Relaxed structures: Ca2NH

Films of Ca2NH with (11-20) faces were cut to different thicknesses. Each has the bulk's composition, and bare surfaces. Indices refer to the conventional cell of the ordered crystal (P-3m1). The in-plane lattice was held at the bulk's, and all atoms relaxed.

The (11-20) surface of Ca2NH (P-3m1), 3.5 Å film, relaxed in PBE (Quantum ESPRESSO):
8
Lattice="6.1673 0 0 0 6.0728 0 0 0 14.7531" pbc="T T F"
Ca 1.707 1.518 6.594
Ca 4.461 4.555 6.594
H 0 0 7.377
N 3.084 0 7.377
H 0 3.036 7.376
N 3.084 3.036 7.377
Ca 4.461 1.518 8.159
Ca 1.707 4.555 8.159

The (11-20) surface of Ca2NH (P-3m1), 5.3 Å film, relaxed in PBE (Quantum ESPRESSO):
12
Lattice="6.1673 0 0 0 6.0728 0 0 0 16.5061" pbc="T T F"
Ca 1.77 1.336 6.571
Ca 4.397 4.737 6.571
N 3.084 3.036 6.668
H 0 3.036 6.882
H 0 0 8.253
N 3.084 0 8.253
Ca 4.458 1.918 8.253
Ca 1.709 4.155 8.253
H 0 3.036 9.624
N 3.084 3.036 9.838
Ca 1.77 1.336 9.935
Ca 4.397 4.737 9.935

The (11-20) surface of Ca2NH (P-3m1), 7.0 Å film, relaxed in PBE (Quantum ESPRESSO):
16
Lattice="6.1673 0 0 0 6.0728 0 0 0 18.2592" pbc="T T F"
Ca 1.763 1.284 6.567
Ca 4.404 4.789 6.567
N 3.084 3.036 6.767
H 0 3.036 7.278
H 0 0 7.693
N 3.084 0 8.022
Ca 4.398 1.904 8.233
Ca 1.769 4.169 8.233
Ca 1.769 1.132 10.027
Ca 4.398 4.94 10.027
N 3.084 3.036 10.237
H 0 3.036 10.566
H 0 0 10.981
N 3.084 0 11.493
Ca 4.404 1.752 11.693
Ca 1.763 4.321 11.693
